Relaxed surfaces of Ta2C12Hf16Ga4Bi4Cd (P2/m)

Miller indices refer to the conventional cell with roughly a = 5.7 Å, b = 3.3 Å, c = 35.2 Å, beta = 94.2°. A slab's termination, or an adsorbate's site, needn't be the most stable one. Unless it was free, the lattice is the bulk crystal's, which may come from another functional.

A (001) slab (4 Bi, 12 C, 1 Cd, 4 Ga, 16 Hf and 2 Ta atoms), relaxed in r2SCAN+rVV10 with the first 30 atoms held:
39
Lattice="3.2928 0 0 0 5.7098 0 0 0 47.0556" pbc="T T F"
Hf 1.646 2.854 12.569
Hf 0 5.708 12.571
C 1.646 0.95 13.941
C 0 3.805 13.941
Hf 0 1.902 15.114
Hf 1.646 4.757 15.114
Ga 0 0 17.317
Ga 1.646 2.856 17.317
Hf 0 1.903 19.519
Hf 1.646 4.758 19.519
C 1.646 0.951 20.692
C 0 3.806 20.692
Ta 0 0 21.966
Ta 1.646 2.855 21.966
C 0 1.904 23.239
C 1.646 4.758 23.239
Hf 1.646 0.952 24.412
Hf 0 3.807 24.412
Ga 0 0 26.614
Ga 1.646 2.854 26.614
Hf 1.646 0.953 28.817
Hf 0 3.808 28.817
C 0 1.904 29.99
C 1.646 4.76 29.99
Hf 0 0.002 31.36
Hf 1.646 2.855 31.362
C 1.646 0.953 32.749
C 0 3.808 32.747
Hf 0 1.905 33.906
Hf 1.646 4.76 33.898
Bi 0 0 7.509
Bi 1.646 2.855 7.509
Hf 1.646 0.951 10.03
Hf 0 3.806 10.029
C 0 1.903 11.183
C 1.646 4.757 11.182
Bi 1.646 2.859 36.422
Bi 0 5.701 36.425
Cd 0 1.585 39.539

A (110) slab (16 Bi, 48 C, 4 Cd, 16 Ga, 64 Hf and 8 Ta atoms), relaxed in r2SCAN+rVV10 with the first 87 atoms held:
156
Lattice="6.5912 0 0 -2.2194 35.2032 0 0 0 29.5912" pbc="T T F"
C 1.65 7.985 11.762
C 4.946 7.985 11.763
Hf 1.65 11.898 11.905
Hf 4.946 11.889 11.904
Cd 1.363 17.55 11.945
Hf 1.077 23.202 11.985
Hf 4.372 23.21 11.986
C 1.077 27.115 12.128
C 4.372 27.115 12.128
C 1.078 33.861 12.374
C 4.373 33.861 12.374
Hf 0.002 2.376 12.509
Hf 3.298 2.376 12.509
Hf 0.003 6.778 12.67
Hf 3.299 6.778 12.67
C 0.003 10.707 12.813
C 3.298 10.706 12.813
Bi -0.574 20.645 12.841
Bi 2.734 20.643 12.848
Hf -0.569 25.709 13.028
Hf 2.725 25.711 13.028
Ga -0.568 30.454 13.202
Ga 2.727 30.454 13.201
Ta -0.569 35.099 13.37
Ta 2.727 35.099 13.37
Ga 1.65 4.542 13.539
Ga 4.946 4.542 13.539
Hf 1.651 9.286 13.712
Hf 4.948 9.285 13.713
Bi 1.656 14.351 13.899
Bi 4.939 14.352 13.892
C 1.079 24.288 13.928
C 4.375 24.29 13.928
Hf 1.079 28.218 14.071
Hf 4.374 28.218 14.071
Hf 1.08 32.62 14.232
Hf 4.376 32.62 14.232
C 0.004 1.134 14.367
C 3.3 1.134 14.367
C 0.005 7.881 14.613
C 3.301 7.881 14.613
Hf 0.005 11.794 14.755
Hf 3.301 11.786 14.755
Cd -0.282 17.446 14.796
Hf -0.568 23.098 14.836
Hf 2.727 23.106 14.836
C -0.568 27.011 14.978
C 2.727 27.011 14.978
C -0.567 33.758 15.224
C 2.728 33.758 15.224
Hf 1.652 2.272 15.36
Hf 4.948 2.272 15.36
Hf 1.654 6.674 15.52
Hf 4.949 6.674 15.521
C 1.653 10.602 15.663
C 4.949 10.604 15.664
Bi 1.089 20.54 15.699
Bi 4.372 20.541 15.692
Hf 1.08 25.607 15.878
Hf 4.377 25.606 15.879
Ga 1.082 30.35 16.052
Ga 4.378 30.35 16.052
Ta 1.082 34.996 16.221
Ta 4.377 34.996 16.221
Ga 0.005 4.438 16.389
Ga 3.301 4.438 16.39
Hf 0.006 9.183 16.563
Hf 3.303 9.181 16.564
Bi 3.294 14.249 16.743
Bi 0.011 14.247 16.75
C -0.566 24.185 16.778
C 2.73 24.186 16.779
Hf -0.566 28.114 16.921
Hf 2.729 28.114 16.921
Hf -0.565 32.516 17.082
Hf 2.73 32.516 17.082
C 1.655 1.031 17.218
C 4.95 1.031 17.218
C 1.656 7.777 17.464
C 4.951 7.778 17.463
Hf 1.656 11.682 17.606
Hf 4.951 11.69 17.606
Cd 4.665 17.342 17.646
Hf 1.082 23.003 17.687
Hf 4.378 22.994 17.686
C 1.082 26.907 17.829
C 4.378 26.907 17.829
Bi 4.951 13.573 7.238
Bi 1.656 13.605 7.265
Ga -0.569 30.685 7.988
Ga 2.724 30.685 7.989
Hf 1.077 28.362 8.485
Hf 4.373 28.362 8.484
Hf 1.078 32.927 8.714
Hf 4.373 32.927 8.714
Hf 0.003 11.811 9.072
Hf 3.298 11.825 9.082
C -0.571 27.158 9.267
C 2.726 27.158 9.267
C -0.57 34.103 9.586
C 2.726 34.103 9.586
C 1.652 10.698 9.974
C 4.946 10.7 9.977
Hf 1.077 25.822 10.306
Hf 4.373 25.823 10.306
Ga 1.078 30.548 10.318
Ga 4.373 30.547 10.315
Bi -0.024 14.369 10.696
Bi 3.277 14.387 10.721
Ta 1.078 35.155 10.727
Ta 4.374 35.155 10.727
Hf 0.004 9.383 10.998
Hf 3.298 9.383 10.997
C -0.57 24.383 11.068
C 2.724 24.384 11.069
Hf -0.57 28.364 11.229
Hf 2.725 28.364 11.229
Hf -0.57 32.641 11.409
Hf 2.726 32.641 11.409
C 1.65 1.277 11.517
C 4.945 1.277 11.517
C 1.083 33.615 18.074
C 4.378 33.615 18.074
Hf 0.007 2.251 18.183
Hf 3.302 2.251 18.183
Hf 0.007 6.529 18.362
Hf 3.303 6.529 18.363
C 0.007 10.508 18.523
C 3.304 10.508 18.525
Hf -0.569 25.503 18.599
Hf 2.732 25.503 18.598
Bi 2.714 20.54 18.814
Bi -0.515 20.556 18.828
Ta -0.565 34.94 18.864
Ta 2.731 34.94 18.864
Ga 1.653 4.345 19.275
Ga 4.952 4.345 19.275
Hf 1.656 9.07 19.286
Hf 4.951 9.071 19.285
C 1.081 24.174 19.604
C 4.378 24.179 19.657
C 0.007 0.789 20.006
C 3.302 0.789 20.006
C 0.008 7.733 20.324
C 3.303 7.734 20.325
Cd 4.391 18.249 20.407
Hf 2.712 23.045 20.509
Hf -0.548 23.05 20.517
Hf 1.654 1.965 20.877
Hf 4.95 1.965 20.877
Hf 1.655 6.53 21.107
Hf 4.951 6.53 21.107
Ga 0.007 4.206 21.605
Ga 3.303 4.206 21.602
Bi 4.357 20.96 22.102
Bi 1.08 21.553 22.568

A (10-1) slab (8 Bi, 24 C, 2 Cd, 8 Ga, 32 Hf and 4 Ta atoms), relaxed in r2SCAN+rVV10 with the first 45 atoms held:
78
Lattice="3.2928 0 0 0 35.3204 0 0 0 30.0469" pbc="T T F"
C 1.646 0.675 11.82
C 0 26.649 11.94
Bi 0 13.899 12.056
Bi 1.646 20.15 12.32
C 1.646 7.399 12.42
C 0 33.373 12.541
Hf 1.646 11.291 12.769
Hf 1.646 25.198 12.765
Hf 0 1.758 12.872
Ga 1.646 29.927 13.187
Hf 0 6.146 13.264
C 0 10.061 13.614
C 0 23.733 13.59
Ta 1.646 34.557 13.602
Hf 0 27.648 13.941
Ga 1.646 3.867 14.018
Hf 0 32.036 14.332
Hf 1.646 8.596 14.439
Hf 1.646 22.503 14.436
C 0 0.42 14.663
C 1.646 26.395 14.785
Bi 1.646 13.644 14.885
Bi 0 19.895 15.149
C 0 7.145 15.264
C 1.646 33.119 15.385
Hf 0 11.045 15.613
Hf 0 24.945 15.611
Hf 1.646 1.504 15.716
Ga 0 29.673 16.032
Hf 1.646 5.891 16.107
Cd 0 16.643 16.446
C 1.646 23.477 16.434
Ta 0 34.303 16.446
C 1.646 9.808 16.457
Hf 1.646 27.394 16.785
Ga 0 3.612 16.86
Hf 1.646 31.781 17.176
Hf 0 8.34 17.281
Hf 0 22.24 17.279
C 1.646 0.166 17.507
C 0 26.14 17.627
Bi 0 13.39 17.743
Bi 1.646 19.641 18.007
C 1.646 6.89 18.107
C 0 32.865 18.228
Bi 1.646 12.361 7.492
Ga 1.646 30.435 7.97
Hf 0 28.091 8.364
Hf 0 32.625 8.829
Cd 0 14.549 8.968
C 1.646 26.854 9.086
C 1.646 33.746 9.764
Hf 0 11.458 9.997
Hf 0 25.461 10.052
Ga 0 30.17 10.309
C 1.646 23.99 10.731
C 1.646 10.253 10.775
Ta 0 34.739 10.962
Hf 1.646 27.944 11.114
Hf 1.646 32.198 11.512
Hf 0 22.771 11.588
Hf 0 8.854 11.723
Hf 1.646 24.686 18.326
Hf 0 1.342 18.535
Hf 1.646 10.769 18.463
Hf 0 5.593 18.935
Ta 1.646 34.121 19.086
C 0 9.549 19.312
C 0 23.293 19.27
Ga 1.646 3.369 19.739
Hf 1.646 8.074 19.997
Hf 1.646 22.062 20.03
C 0 35.114 20.284
C 0 6.688 20.961
Hf 1.646 0.915 21.218
Hf 1.646 5.446 21.684
Bi 0 20.172 21.742
Ga 0 3.106 22.076

A (001) slab (8 Bi, 24 C, 2 Cd, 8 Ga, 32 Hf and 4 Ta atoms), relaxed in r2SCAN+rVV10:
78
Lattice="3.2928 0 0 0 11.4196 0 0 0 50.1799" pbc="T T F"
Cd 0 9.813 7.512
Bi 0 0.007 10.631
Bi 1.646 2.858 10.63
Bi 0 5.708 10.627
Bi 1.646 8.555 10.632
Hf 1.646 0.953 13.157
Hf 0 3.806 13.153
Hf 1.646 6.66 13.155
Hf 0 9.518 13.154
C 0 1.902 14.307
C 1.646 4.757 14.305
C 0 7.613 14.306
C 1.646 10.467 14.307
Hf 0 0 15.696
Hf 1.646 2.855 15.695
Hf 0 5.709 15.695
Hf 1.646 8.564 15.694
C 1.646 0.951 17.065
C 0 3.806 17.064
C 1.646 6.66 17.064
C 0 9.516 17.065
Hf 0 1.902 18.238
Hf 1.646 4.756 18.238
Hf 0 7.611 18.238
Hf 1.646 10.466 18.238
Ga 0 0.002 20.442
Ga 1.646 2.856 20.441
Ga 0 5.71 20.441
Ga 1.646 8.565 20.441
Hf 0 1.905 22.645
Hf 1.646 4.759 22.644
Hf 0 7.614 22.644
Hf 1.646 10.469 22.644
C 1.646 0.952 23.816
C 0 3.807 23.816
C 1.646 6.661 23.816
C 0 9.516 23.816
Ta 0 0 25.09
Ta 1.646 2.855 25.09
Ta 0 5.71 25.09
Ta 1.646 8.565 25.09
C 0 1.903 26.364
C 1.646 4.758 26.364
C 0 7.613 26.363
C 1.646 10.468 26.364
Hf 1.646 0.95 27.536
Hf 0 3.805 27.536
Hf 1.646 6.66 27.535
Hf 0 9.515 27.535
Ga 1.646 2.855 29.739
Ga 0 5.709 29.738
Ga 1.646 8.564 29.739
Ga 0 11.418 29.738
Hf 1.646 0.953 31.942
Hf 0 3.808 31.942
Hf 1.646 6.663 31.942
Hf 0 9.518 31.942
C 0 1.904 33.115
C 1.646 4.759 33.116
C 0 7.613 33.116
C 1.646 10.469 33.115
Hf 0 0 34.484
Hf 1.646 2.855 34.486
Hf 0 5.711 34.485
Hf 1.646 8.565 34.485
C 1.646 0.952 35.873
C 0 3.807 35.874
C 1.646 6.662 35.875
C 0 9.517 35.873
Hf 0 1.902 37.026
Hf 1.646 4.76 37.025
Hf 0 7.613 37.027
Hf 1.646 10.467 37.023
Bi 1.646 2.864 39.547
Bi 0 11.413 39.549
Bi 0 5.712 39.553
Bi 1.646 8.561 39.55
Cd 0 1.606 42.668

A (111) slab (16 Bi, 48 C, 4 Cd, 16 Ga, 64 Hf and 8 Ta atoms), relaxed in r2SCAN+rVV10 with the first 94 atoms held:
156
Lattice="6.5912 0 0 -0.5744 35.4218 0 0 0 30.2499" pbc="T T F"
C 2.722 27.23 11.827
C 6.017 27.23 11.827
C 1.649 1.154 11.968
C 4.945 1.154 11.968
Hf 0.002 9.331 11.972
Hf 3.296 9.332 11.972
Bi 1.071 20.724 12.018
Bi 4.379 20.722 12.025
Bi -0.007 14.367 12.559
Bi 3.301 14.365 12.566
Hf 1.076 25.757 12.612
Hf 4.37 25.758 12.611
C 2.723 33.935 12.615
C 6.018 33.935 12.615
C 1.65 7.859 12.757
C 4.946 7.859 12.757
Hf 0.002 2.208 13.05
Hf 3.298 2.208 13.05
Hf 1.65 11.748 13.214
Hf 4.946 11.739 13.212
Ga 1.077 30.472 13.167
Ga 4.372 30.472 13.166
C 2.724 24.268 13.394
C 6.02 24.27 13.394
Hf 0.003 6.583 13.564
Hf 3.299 6.583 13.564
Cd 1.363 17.378 13.708
Ta 1.076 35.089 13.708
Ta 4.372 35.089 13.708
Hf 2.724 28.174 13.853
Hf 6.019 28.173 13.853
C 0.003 10.488 14.023
C 3.298 10.486 14.022
Hf 1.077 23.009 14.203
Hf 4.372 23.017 14.204
Ga 1.65 4.284 14.25
Ga 4.946 4.284 14.251
Hf 2.725 32.548 14.367
Hf 6.021 32.548 14.367
C 1.077 26.897 14.66
C 4.372 26.897 14.66
C 0.004 0.821 14.801
C 3.3 0.821 14.801
Hf 1.651 8.999 14.805
Hf 4.948 8.998 14.805
Bi 2.734 20.389 14.858
Bi 6.017 20.391 14.851
Bi 1.656 14.032 15.399
Bi 4.939 14.035 15.392
Hf 2.725 25.426 15.444
Hf 6.022 25.424 15.445
C 1.078 33.602 15.448
C 4.373 33.602 15.448
C 0.005 7.526 15.59
C 3.301 7.526 15.59
Hf 1.652 1.875 15.883
Hf 4.948 1.875 15.883
Hf 0.005 11.415 16.047
Hf 3.301 11.407 16.045
Ga 2.727 30.139 15.999
Ga 6.023 30.139 16
C 1.079 23.935 16.227
C 4.375 23.937 16.227
Hf 4.949 6.25 16.397
Hf 1.654 6.25 16.397
Cd 6.31 17.045 16.541
Ta 2.727 34.756 16.541
Ta 6.022 34.756 16.541
Hf 1.079 27.841 16.686
Hf 4.374 27.841 16.686
C 1.653 10.154 16.855
C 4.949 10.155 16.856
Hf 2.727 22.684 17.037
Hf 6.023 22.676 17.036
Ga 0.005 3.952 17.083
Ga 3.301 3.951 17.084
Hf 1.08 32.216 17.2
Hf 4.376 32.216 17.2
C 2.727 26.565 17.493
C 6.023 26.564 17.493
C 1.655 0.488 17.634
C 4.95 0.488 17.634
Hf 0.006 8.667 17.638
Hf 3.303 8.665 17.638
Bi 1.089 20.056 17.691
Bi 4.372 20.059 17.684
Bi 0.011 13.699 18.232
Bi 3.294 13.702 18.225
Hf 1.08 25.093 18.277
Hf 4.377 25.091 18.278
C 2.728 33.27 18.281
C 6.024 33.27 18.281
C 1.656 7.193 18.423
C 4.951 7.194 18.423
Ga 1.074 31.122 7.974
Ga 4.372 31.122 7.976
Hf 2.723 28.772 8.293
Hf 6.018 28.772 8.294
Hf 2.723 33.287 8.886
Hf 6.018 33.288 8.886
Bi 1.659 14.196 8.98
C 1.075 27.512 8.979
C 4.37 27.512 8.977
Bi 4.953 14.266 9.182
Hf 2.722 26.099 9.904
Hf 6.018 26.099 9.904
C 1.075 34.386 9.85
C 4.37 34.386 9.85
Ga 2.722 30.795 10.295
Ga 6.019 30.795 10.296
Hf 0.006 12.067 10.471
Hf 3.296 12.064 10.468
C 1.076 24.606 10.544
C 4.37 24.607 10.546
Cd 1.675 16.727 10.839
Hf 1.075 28.547 11.036
Hf 4.37 28.548 11.036
C 1.651 10.774 11.139
C 4.947 10.772 11.139
Ta -0.573 35.344 11.075
Ta 2.723 35.344 11.075
Hf 2.723 23.366 11.361
Hf 6.018 23.368 11.363
Hf 1.075 32.789 11.555
Hf 4.371 32.789 11.555
Hf 0.007 1.634 18.694
Hf 3.302 1.634 18.695
Hf 1.655 11.056 18.887
Hf 4.95 11.057 18.889
C 6.022 23.649 19.111
C 2.726 23.652 19.11
Hf 0.007 5.876 19.214
Hf 3.303 5.876 19.214
Ta 1.08 34.501 19.175
Ta 4.376 34.501 19.175
Cd 5.998 17.696 19.41
C 0.006 9.818 19.706
C 3.303 9.817 19.704
Hf 1.076 22.356 19.778
Hf 4.377 22.36 19.782
Ga 1.654 3.629 19.954
Ga 4.951 3.629 19.955
Hf 1.655 8.325 20.346
Hf 4.951 8.325 20.346
C 0.007 0.038 20.4
C 3.303 0.038 20.4
Bi 2.72 20.157 21.068
C 0.007 6.911 21.271
C 3.303 6.912 21.273
Bi 6.014 20.227 21.27
Hf 1.655 1.136 21.363
Hf 4.95 1.136 21.364
Hf 1.655 5.651 21.956
Hf 4.95 5.651 21.957
Ga 0.008 3.301 22.275
Ga 3.301 3.302 22.273

A (112) slab (16 Bi, 48 C, 4 Cd, 16 Ga, 64 Hf and 8 Ta atoms), relaxed in r2SCAN+rVV10 with the first 91 atoms held:
156
Lattice="6.5912 0 0 1.0707 35.8666 0 0 0 30.8001" pbc="T T F"
Hf 2.721 26.095 12.171
Hf 6.015 26.096 12.171
C 1.649 1.064 12.384
C 4.945 1.064 12.384
C 1.648 10.762 12.371
C 4.943 10.76 12.371
Cd 3.008 17.656 12.602
C 4.369 24.549 12.833
C 1.073 24.551 12.833
C 1.072 34.247 12.82
C 4.368 34.247 12.82
Hf 3.296 9.216 13.033
Hf 6.593 9.215 13.034
Ga 2.722 30.751 13.096
Ga 6.017 30.752 13.096
Hf 3.298 2.029 13.545
Hf 6.593 2.029 13.545
Hf 2.722 23.229 13.54
Hf 6.017 23.237 13.542
Hf 1.073 28.406 13.599
Hf 4.369 28.406 13.599
C 1.65 7.686 13.699
C 4.946 7.686 13.7
Bi 3.301 14.186 14.023
Bi 6.585 14.189 14.017
Bi 1.071 20.569 13.979
Bi 4.379 20.566 13.986
Ta 2.721 35.311 14.001
Ta 6.017 35.311 14.001
C 2.722 27.07 14.303
C 6.017 27.07 14.303
Hf 3.299 6.35 14.403
Hf 6.594 6.35 14.404
Hf 1.65 11.526 14.462
Hf 4.946 11.518 14.46
Hf 1.074 32.726 14.457
Hf 4.37 32.726 14.457
Ga 1.65 4.004 14.906
Ga 4.946 4.004 14.907
Hf 1.076 25.539 14.969
Hf 4.37 25.541 14.968
C 3.3 0.508 15.182
C 6.595 0.508 15.182
C 3.298 10.205 15.169
C 6.594 10.207 15.169
Cd 1.363 17.1 15.4
C 2.724 23.993 15.631
C 6.02 23.995 15.631
C 2.723 33.692 15.618
C 6.018 33.692 15.618
Hf 1.651 8.661 15.831
Hf 4.948 8.659 15.832
Ga 1.077 30.196 15.894
Ga 4.372 30.196 15.894
Hf 1.652 1.474 16.343
Hf 4.948 1.474 16.343
Hf 1.077 22.674 16.338
Hf 4.372 22.682 16.34
Hf 2.724 27.85 16.397
Hf 6.019 27.85 16.397
C 3.301 7.13 16.497
C 6.596 7.13 16.497
Bi 1.656 13.631 16.821
Bi 4.939 13.634 16.814
Bi 2.734 20.011 16.784
Bi 6.017 20.014 16.777
Ta 1.076 34.756 16.799
Ta 4.372 34.756 16.799
C 1.077 26.514 17.101
C 4.372 26.514 17.101
Hf 1.654 5.794 17.201
Hf 4.949 5.794 17.201
Hf 3.301 10.963 17.258
Hf 6.596 10.971 17.26
Hf 2.725 32.171 17.255
Hf 6.021 32.171 17.255
Ga 3.301 3.448 17.704
Ga 6.596 3.449 17.704
Hf 2.725 24.985 17.766
Hf 6.022 24.984 17.767
C 1.653 9.649 17.967
C 4.949 9.651 17.967
C 2.725 35.82 17.98
C 6.021 35.82 17.98
Cd 6.31 16.545 18.198
C 1.079 23.438 18.429
C 4.375 23.44 18.429
C 1.078 33.136 18.416
C 4.373 33.136 18.416
Hf 3.303 8.104 18.63
Hf 6.597 8.105 18.629
Ga 2.72 31.83 7.964
Ga 6.016 31.83 7.965
Hf 1.072 29.469 8.099
Hf 4.368 29.469 8.1
C 2.72 28.165 8.687
C 6.016 28.165 8.686
Hf 1.072 33.905 9.051
Hf 4.368 33.905 9.051
Hf 1.072 26.677 9.49
Hf 4.368 26.677 9.49
C 2.72 25.156 10.007
C 6.015 25.159 10.009
C 2.72 34.92 10.101
C 6.016 34.92 10.101
Ga 1.073 31.308 10.258
Ga 4.367 31.308 10.258
Bi 1.654 14.332 10.571
Bi 4.946 14.318 10.554
Hf 4.368 23.85 10.712
Hf 1.071 23.85 10.713
Hf 2.72 29.008 10.825
Hf 6.016 29.009 10.824
Bi 2.714 21.24 10.938
Bi 6.009 21.239 10.938
Ta 1.072 35.775 11.397
Ta 4.368 35.775 11.397
C 1.072 27.623 11.502
C 4.368 27.623 11.503
Hf 2.72 33.192 11.673
Hf 6.016 33.191 11.672
Hf 3.295 12.077 11.759
Hf 6.591 12.072 11.753
Cd 3.219 17.006 18.409
Hf 2.723 22.124 19.042
Hf 6.019 22.121 19.04
Hf 3.302 1.009 19.128
Hf 6.598 1.009 19.128
C 1.654 6.578 19.298
C 4.95 6.578 19.298
Ta 2.725 34.292 19.403
Ta 6.021 34.292 19.403
Bi 3.301 12.969 19.864
Bi 6.594 12.969 19.87
Hf 3.302 5.193 19.976
Hf 6.598 5.193 19.976
Hf 1.655 10.355 20.087
Hf 4.949 10.353 20.088
Bi 1.055 19.842 20.209
Bi 4.352 19.881 20.27
Ga 1.654 2.893 20.541
Ga 4.95 2.893 20.541
C 1.077 35.147 20.7
C 4.373 35.147 20.7
C 3.301 9.046 20.791
C 6.598 9.047 20.791
Hf 1.654 7.526 21.31
Hf 4.95 7.526 21.31
Hf 1.654 0.296 21.749
Hf 4.95 0.296 21.749
C 3.302 6.038 22.113
C 6.597 6.038 22.113
Hf 1.654 4.734 22.7
Hf 4.95 4.733 22.7
Ga 3.302 2.372 22.834
Ga 6.598 2.372 22.834
